Relaxed structures from a DFT study of Cl on C's site next to interstitial N in SiC (P63mc); 4H polytype

They can include metastable forms, forms that only their symmetry keeps from distorting, and reference structures, such as a clean host or a free molecule. Many lattices were held, and may come from another functional. Learned potentials proposed many of the starting structures, and made any amorphous part.

A supercell with the defect (47 C, 1 Cl, 1 N and 48 Si atoms, charge -1, net moment 1 μB), relaxed in r2SCAN:
97
Lattice="9.2337 5.3311 0 -9.2337 5.3311 0 0 5.3311 10.0772" pbc="T T T"
Si -6.068 5.288 0.021
Si 2.963 5.33 0.017
Si 0.006 5.431 0.013
Si -4.676 7.896 0.017
Si 5.418 4.905 0.33
C -1.525 2.637 1.829
C -0.012 10.69 1.825
C 1.54 2.661 1.889
C -6.146 5.304 1.908
C -3.075 5.311 1.882
C -0.017 5.347 1.899
C 3.019 5.33 1.919
C -4.649 7.939 1.923
C -1.553 8.002 1.885
C 1.526 8.007 1.878
C 4.616 7.984 1.891
C 6.029 5.261 2.094
Si 0 1.777 2.505
Si -4.607 4.429 2.536
Si -1.542 4.423 2.497
Si 1.512 4.439 2.523
Si -6.172 7.072 2.54
Si -3.089 7.088 2.523
Si -0.008 7.119 2.516
Si 3.06 7.104 2.523
Si 6.144 7.08 2.517
Si -1.566 9.785 2.501
Si 1.524 9.779 2.498
Si 4.518 4.38 2.613
C -1.537 4.433 4.398
C 1.545 4.428 4.4
C -6.164 7.091 4.43
C -3.073 7.106 4.418
C 0.005 7.111 4.398
C 3.08 7.105 4.417
C 6.157 7.113 4.416
C -1.525 9.791 4.388
C 1.534 9.774 4.399
C 4.63 9.774 4.436
C -0.002 12.441 4.405
C -4.656 9.738 4.486
Si 0.019 5.32 4.994
Si -7.696 7.994 5.04
Si -1.531 8.026 4.997
Si 1.54 7.999 5.034
Si 4.62 7.994 5.049
Si 7.693 7.996 5.04
Si -3.084 10.656 5.024
Si 0.003 10.67 5.034
Si 3.075 10.653 5.046
Si -3.058 5.335 5.066
Si 3.065 5.325 5.064
Si -4.625 7.973 5.069
C 0.061 5.311 6.846
C -1.523 8.068 6.848
C -4.609 7.981 6.949
C 1.554 8.009 6.914
C 4.622 8 6.931
C -6.149 10.671 6.934
C -3.066 10.669 6.917
C 0.015 10.681 6.914
C 3.084 10.661 6.93
C -1.538 13.336 6.928
C 1.551 13.337 6.924
C 6.219 10.695 6.983
Si -1.38 6.315 7.449
Si -3.063 8.885 7.53
Si 0.005 14.232 7.53
Si 1.554 6.248 7.582
Si -6.144 8.896 7.562
Si 0.032 8.902 7.57
Si 3.081 8.887 7.557
Si 6.154 8.89 7.587
Si -4.606 11.544 7.559
Si 4.621 11.541 7.595
Si -1.527 11.559 7.553
Si 1.54 11.569 7.558
N -0.526 6.805 8.905
C -3.019 8.835 9.424
C 3.072 8.883 9.444
C 1.496 11.627 9.449
C -0.017 14.295 9.423
C 1.742 6.222 9.472
C 6.062 8.731 9.457
C -6.131 8.877 9.456
C 0.102 9.065 9.465
C -4.578 11.475 9.453
C 4.437 11.546 9.464
C -1.537 11.579 9.45
Cl 7.03 11.168 9.85
Si 0.15 5.44 9.975
Si -1.371 8.072 9.974
Si 1.569 8.013 10.065
Si -3.037 10.635 10.065
Si 4.63 13.293 10.074
Si -1.564 13.358 10.071
Si 1.538 13.377 10.063

A supercell with the defect (47 C, 1 Cl, 1 N and 48 Si atoms, charge -1, net moment 1 μB), relaxed in HSE06:
97
Lattice="9.2337 5.3311 0 -9.2337 5.3311 0 0 5.3311 10.0772" pbc="T T T"
Si -6.067 5.286 0.021
Si 2.959 5.331 0.015
Si 0.005 5.433 0.013
Si -4.677 7.892 0.016
Si 5.416 4.904 0.331
C -1.524 2.636 1.827
C -0.013 10.691 1.823
C 1.54 2.661 1.889
C -6.146 5.304 1.909
C -3.075 5.311 1.882
C -0.017 5.347 1.899
C 3.021 5.33 1.918
C -4.649 7.941 1.922
C -1.553 8.002 1.885
C 1.526 8.007 1.878
C 4.616 7.985 1.892
C 6.028 5.26 2.094
Si 0 1.777 2.505
Si -4.607 4.429 2.536
Si -1.542 4.422 2.497
Si 1.512 4.438 2.522
Si -6.172 7.072 2.539
Si -3.089 7.088 2.523
Si -0.007 7.12 2.516
Si 3.061 7.104 2.522
Si 6.144 7.079 2.515
Si -1.566 9.785 2.498
Si 1.523 9.779 2.498
Si 4.516 4.379 2.617
C -1.537 4.433 4.398
C 1.546 4.428 4.4
C -6.164 7.091 4.43
C -3.073 7.105 4.418
C 0.005 7.111 4.399
C 3.08 7.105 4.417
C 6.157 7.113 4.415
C -1.525 9.791 4.386
C 1.534 9.774 4.399
C 4.631 9.775 4.437
C -0.002 12.441 4.405
C -4.656 9.738 4.489
Si 0.019 5.32 4.994
Si -7.696 7.994 5.04
Si -1.531 8.026 4.996
Si 1.54 7.999 5.033
Si 4.62 7.994 5.048
Si 7.693 7.996 5.04
Si -3.084 10.656 5.023
Si 0.002 10.669 5.034
Si 3.075 10.653 5.046
Si -3.057 5.335 5.066
Si 3.064 5.326 5.064
Si -4.625 7.972 5.07
C 0.061 5.311 6.847
C -1.523 8.068 6.849
C -4.609 7.981 6.95
C 1.554 8.009 6.914
C 4.623 8 6.932
C -6.15 10.672 6.934
C -3.066 10.669 6.916
C 0.015 10.68 6.914
C 3.085 10.661 6.93
C -1.538 13.336 6.928
C 1.55 13.337 6.924
C 6.221 10.696 6.985
Si -1.379 6.315 7.452
Si -3.063 8.886 7.53
Si 0.005 14.231 7.53
Si 1.552 6.249 7.583
Si -6.144 8.896 7.563
Si 0.031 8.899 7.571
Si 3.082 8.887 7.558
Si 6.154 8.891 7.587
Si -4.606 11.543 7.559
Si 4.621 11.54 7.596
Si -1.527 11.559 7.553
Si 1.54 11.568 7.558
N -0.524 6.807 8.91
C -3.017 8.834 9.424
C 3.074 8.883 9.445
C 1.494 11.629 9.448
C -0.018 14.297 9.424
C 1.744 6.222 9.472
C 6.059 8.731 9.458
C -6.131 8.876 9.456
C 0.103 9.067 9.465
C -4.578 11.472 9.452
C 4.436 11.544 9.465
C -1.537 11.58 9.45
Cl 7.029 11.168 9.849
Si 0.152 5.443 9.974
Si -1.368 8.073 9.973
Si 1.568 8.012 10.063
Si -3.036 10.634 10.064
Si 4.631 13.292 10.074
Si -1.565 13.359 10.07
Si 1.537 13.379 10.062

A supercell with the defect (47 C, 1 Cl, 1 N and 48 Si atoms, charge -1, net moment 1 μB), relaxed in PBEsol:
97
Lattice="9.2337 5.3311 0 -9.2337 5.3311 0 0 5.3311 10.0772" pbc="T T T"
Si -6.065 5.281 0.025
Si 2.948 5.336 0.013
Si 0.002 5.438 0.017
Si -4.678 7.884 0.013
Si 5.409 4.901 0.331
C -1.526 2.636 1.827
C -0.013 10.69 1.823
C 1.54 2.66 1.889
C -6.145 5.303 1.911
C -3.075 5.312 1.881
C -0.017 5.348 1.901
C 3.026 5.328 1.914
C -4.648 7.946 1.918
C -1.552 8.002 1.885
C 1.527 8.006 1.878
C 4.617 7.985 1.892
C 6.027 5.259 2.089
Si 0 1.776 2.506
Si -4.605 4.431 2.538
Si -1.542 4.422 2.495
Si 1.513 4.438 2.52
Si -6.172 7.072 2.54
Si -3.088 7.088 2.521
Si -0.006 7.12 2.518
Si 3.062 7.103 2.521
Si 6.147 7.081 2.514
Si -1.563 9.786 2.495
Si 1.522 9.779 2.497
Si 4.513 4.377 2.625
C -1.536 4.432 4.396
C 1.548 4.428 4.398
C -6.163 7.091 4.43
C -3.073 7.105 4.417
C 0.006 7.111 4.4
C 3.082 7.103 4.416
C 6.158 7.112 4.413
C -1.525 9.792 4.383
C 1.535 9.773 4.398
C 4.632 9.774 4.437
C -0.001 12.441 4.405
C -4.655 9.737 4.493
Si 0.019 5.32 4.992
Si -7.695 7.994 5.04
Si -1.53 8.026 4.994
Si 1.541 7.999 5.034
Si 4.621 7.993 5.048
Si 7.694 7.995 5.039
Si -3.082 10.656 5.023
Si 0.003 10.668 5.035
Si 3.075 10.652 5.046
Si -3.057 5.334 5.065
Si 3.063 5.327 5.067
Si -4.624 7.969 5.072
C 0.06 5.31 6.847
C -1.525 8.067 6.849
C 1.555 8.01 6.914
C 4.623 7.999 6.932
C -6.154 10.673 6.937
C -3.067 10.668 6.916
C 0.013 10.677 6.915
C 3.084 10.662 6.931
C -1.539 13.335 6.928
C 1.55 13.337 6.924
C -4.609 7.979 6.952
C 6.218 10.694 6.982
Si -1.39 6.309 7.447
Si -3.065 8.886 7.531
Si 0.004 14.23 7.53
Si 1.546 6.252 7.587
Si -6.145 8.896 7.562
Si 0.03 8.895 7.574
Si 3.082 8.887 7.558
Si 6.153 8.891 7.585
Si -4.608 11.543 7.558
Si 4.621 11.539 7.595
Si -1.528 11.558 7.553
Si 1.538 11.568 7.556
N -0.512 6.813 8.9
C -3.018 8.835 9.425
C 3.079 8.888 9.448
C -4.576 11.468 9.45
C -1.541 11.584 9.449
C 1.49 11.635 9.445
C -0.019 14.298 9.425
C 1.749 6.224 9.475
C 6.06 8.736 9.459
C -6.13 8.873 9.455
C 0.106 9.07 9.466
C 4.437 11.543 9.466
Cl 7.034 11.176 9.845
Si 0.155 5.44 9.98
Si -1.37 8.078 9.978
Si 1.567 8.013 10.065
Si -3.033 10.632 10.066
Si 4.634 13.294 10.075
Si -1.562 13.362 10.072
Si 1.536 13.384 10.063

A supercell with the defect (47 C, 1 Cl, 1 N and 48 Si atoms, charge -1, net moment 1 μB), relaxed in RPBE:
97
Lattice="9.2337 5.3311 0 -9.2337 5.3311 0 0 5.3311 10.0772" pbc="T T T"
Si -6.063 5.282 0.026
Si 2.953 5.334 0.014
Si 0.004 5.439 0.018
Si -4.678 7.887 0.014
Si 5.408 4.9 0.332
C -1.526 2.637 1.828
C -0.013 10.689 1.824
C 1.54 2.66 1.889
C -6.145 5.303 1.912
C -3.075 5.312 1.881
C -0.017 5.348 1.901
C 3.024 5.33 1.916
C -4.648 7.943 1.92
C -1.552 8.002 1.885
C 1.527 8.007 1.878
C 4.617 7.985 1.891
C 6.029 5.261 2.093
Si 0 1.776 2.506
Si -4.605 4.43 2.538
Si -1.543 4.422 2.496
Si 1.513 4.438 2.521
Si -6.172 7.072 2.54
Si -3.088 7.088 2.522
Si -0.006 7.12 2.517
Si 3.061 7.104 2.522
Si 6.147 7.081 2.516
Si -1.563 9.786 2.497
Si 1.523 9.78 2.498
Si 4.514 4.378 2.622
C -1.537 4.432 4.397
C 1.547 4.428 4.399
C -6.163 7.091 4.43
C -3.073 7.105 4.417
C 0.005 7.111 4.399
C 3.081 7.104 4.416
C 6.158 7.113 4.414
C -1.525 9.792 4.384
C 1.534 9.773 4.398
C 4.631 9.774 4.437
C -0.001 12.441 4.405
C -4.656 9.738 4.492
Si 0.018 5.319 4.991
Si -7.695 7.994 5.04
Si -1.531 8.026 4.994
Si 1.54 7.999 5.033
Si 4.62 7.993 5.048
Si 7.694 7.996 5.04
Si -3.083 10.656 5.022
Si 0.003 10.668 5.035
Si 3.074 10.652 5.045
Si -3.058 5.334 5.065
Si 3.063 5.327 5.066
Si -4.625 7.97 5.071
C 0.059 5.308 6.845
C -1.527 8.068 6.847
C 1.555 8.01 6.913
C 4.622 7.999 6.932
C -6.154 10.673 6.936
C -3.067 10.669 6.916
C 0.013 10.677 6.915
C 3.084 10.661 6.93
C -1.539 13.335 6.929
C 1.55 13.336 6.925
C -4.61 7.98 6.951
C 6.217 10.694 6.981
Si -1.391 6.308 7.444
Si -3.065 8.886 7.531
Si 0.004 14.23 7.53
Si 1.546 6.251 7.587
Si -6.145 8.896 7.562
Si 0.03 8.895 7.574
Si 3.082 8.887 7.557
Si 6.153 8.89 7.584
Si -4.608 11.543 7.558
Si 4.62 11.539 7.594
Si -1.527 11.558 7.553
Si 1.538 11.568 7.557
N -0.509 6.814 8.896
C -3.018 8.835 9.425
C 3.077 8.886 9.446
C -1.539 11.583 9.449
C 1.493 11.634 9.446
C -0.018 14.297 9.425
C 1.751 6.223 9.476
C 6.062 8.733 9.456
C -6.129 8.874 9.455
C 0.106 9.072 9.468
C -4.575 11.469 9.45
C 4.437 11.545 9.463
Cl 7.036 11.174 9.845
Si 0.155 5.439 9.98
Si -1.37 8.079 9.979
Si 1.566 8.012 10.065
Si -3.033 10.632 10.065
Si 4.633 13.294 10.074
Si -1.562 13.361 10.071
Si 1.537 13.383 10.063

A supercell with the defect (79 C, 1 Cl, 1 N and 80 Si atoms, charge -1, net moment 1 μB), relaxed in r2SCAN:
161
Lattice="-6.1558 10.6622 0 7.6948 -2.6655 -10.0772 -12.3116 -5.3311 0" pbc="T T T"
Si -3.199 -5.363 -10.057
Si 3.112 0.098 -10.062
Si -7.777 2.57 -10.056
Si 0.101 5.314 -10.061
Si 3.089 5.295 -10.073
Si -0.742 -5.761 -9.747
C 1.559 -2.688 -8.253
C -3.087 5.363 -8.252
C -6.179 -5.327 -8.187
C -3.145 -5.345 -8.155
C -7.693 -2.657 -8.187
C -4.617 -2.664 -8.19
C -1.54 -2.679 -8.198
C 4.627 -2.656 -8.194
C -9.243 -0.024 -8.181
C -6.152 0.003 -8.189
C -3.073 0.003 -8.196
C -0.002 -0.012 -8.204
C 3.078 0.024 -8.176
C -7.737 2.612 -8.155
C -10.784 2.655 -8.179
C -4.625 2.674 -8.197
C -1.546 2.671 -8.203
C 1.537 2.657 -8.184
C 0.017 5.322 -8.175
C -6.279 5.26 -7.982
Si -6.159 -3.551 -7.557
Si -3.084 -3.569 -7.562
Si -0.01 -3.58 -7.568
Si -7.693 -0.887 -7.552
Si -4.611 -0.885 -7.569
Si -1.541 -0.898 -7.569
Si 1.542 -0.9 -7.585
Si 4.606 -0.883 -7.556
Si -6.169 1.781 -7.56
Si -3.084 1.782 -7.569
Si -0.006 1.77 -7.569
Si -4.643 4.45 -7.566
Si -1.548 4.454 -7.584
Si -3.07 7.115 -7.577
Si -0.005 7.103 -7.555
Si -4.659 -6.227 -7.537
Si -9.258 1.742 -7.534
Si 3.082 1.788 -7.539
Si -7.798 4.383 -7.464
Si 1.537 4.426 -7.541
C -7.701 -6.216 -5.661
C -6.152 -3.55 -5.662
C -3.06 -3.567 -5.679
C -10.774 -0.898 -5.65
C -7.69 -0.882 -5.659
C -4.61 -0.883 -5.681
C -1.54 -0.892 -5.676
C 1.538 -0.893 -5.683
C -12.318 1.774 -5.658
C -6.157 1.803 -5.677
C -3.079 1.781 -5.674
C -0.003 1.774 -5.672
C -4.608 4.449 -5.668
C -1.545 4.448 -5.68
C -6.149 7.115 -5.67
C -3.076 7.113 -5.677
C -9.223 -3.543 -5.64
C -9.251 1.762 -5.642
C -10.796 4.437 -5.643
C -7.745 4.415 -5.592
Si -4.588 -2.672 -5.077
Si -6.147 0.032 -5.076
Si -0.003 -0.007 -5.053
Si -1.542 2.669 -5.05
Si -6.167 5.326 -5.054
Si -6.168 -5.326 -5.028
Si -7.676 -2.652 -5.005
Si -1.529 -2.668 -5.042
Si -9.236 -0.012 -5.023
Si -3.072 0.004 -5.046
Si 3.073 0 -5.038
Si -10.783 2.66 -5.024
Si -7.709 2.652 -5.013
Si -4.612 2.678 -5.041
Si 1.536 2.659 -5.029
Si -9.254 5.327 -5.014
Si -3.077 5.339 -5.046
Si -0.003 5.329 -5.04
Si -4.614 7.995 -5.047
Si -1.541 8 -5.039
C -9.239 -5.33 -3.153
C -4.551 -2.686 -3.223
C -3.055 0.014 -3.161
C 0.002 -0.007 -3.165
C -6.14 0.068 -3.222
C -13.844 2.672 -3.15
C -4.603 2.682 -3.159
C -1.536 2.675 -3.161
C -6.153 5.331 -3.158
C -3.067 5.346 -3.157
C -7.676 7.998 -3.159
C -4.606 7.995 -3.16
C -10.774 -2.676 -3.147
C -7.636 -2.632 -3.09
C -12.308 0.001 -3.149
C -9.232 -0.012 -3.138
C -10.772 2.664 -3.142
C -7.694 2.659 -3.134
C -12.319 5.339 -3.141
C -9.238 5.334 -3.134
Si -5.994 -1.683 -2.617
Si -10.782 -4.454 -2.521
Si -7.705 -4.441 -2.487
Si -12.314 -1.776 -2.515
Si -9.237 -1.791 -2.485
Si -3.05 -1.752 -2.504
Si -13.842 0.898 -2.518
Si -10.765 0.885 -2.512
Si -7.684 0.879 -2.537
Si -4.582 0.901 -2.503
Si -1.525 0.897 -2.529
Si -15.387 3.549 -2.515
Si -12.307 3.563 -2.513
Si -9.23 3.554 -2.517
Si -6.145 3.554 -2.523
Si -3.072 3.572 -2.525
Si -10.773 6.234 -2.537
Si -7.687 6.226 -2.523
Si -4.614 6.219 -2.525
Si -6.141 8.879 -2.524
N -5.14 -1.19 -1.157
C -10.814 -4.475 -0.635
C -12.375 -1.766 -0.624
C -9.432 -1.786 -0.617
C -7.647 0.839 -0.649
C -13.831 0.909 -0.624
C -10.758 0.893 -0.621
C -1.507 0.914 -0.631
C -4.503 1.068 -0.612
C -15.403 3.486 -0.623
C -12.294 3.568 -0.622
C -9.228 3.556 -0.626
C -6.157 3.559 -0.626
C -3.062 3.615 -0.63
C -13.954 6.047 -0.617
C -7.68 6.215 -0.625
C -4.621 6.2 -0.627
C -10.786 6.288 -0.648
C -9.021 8.898 -0.612
C -6.096 8.874 -0.625
Cl -6.827 -2.172 -0.243
Si -5.983 0.081 -0.1
Si -10.615 8.107 -0.098
Si -15.371 0.029 -0.002
Si -12.307 0.004 -0.002
Si -9.229 -0.034 -0.005
Si -3.027 0.034 -0.015
Si -7.683 2.644 -0.016
Si -13.836 2.675 0
Si -10.767 2.668 -0.004
Si -1.566 2.683 -0.002
Si -6.158 5.32 -0.001
Si -12.333 5.354 -0.004
Si -9.24 5.352 -0.015
Si -6.163 10.646 0.001
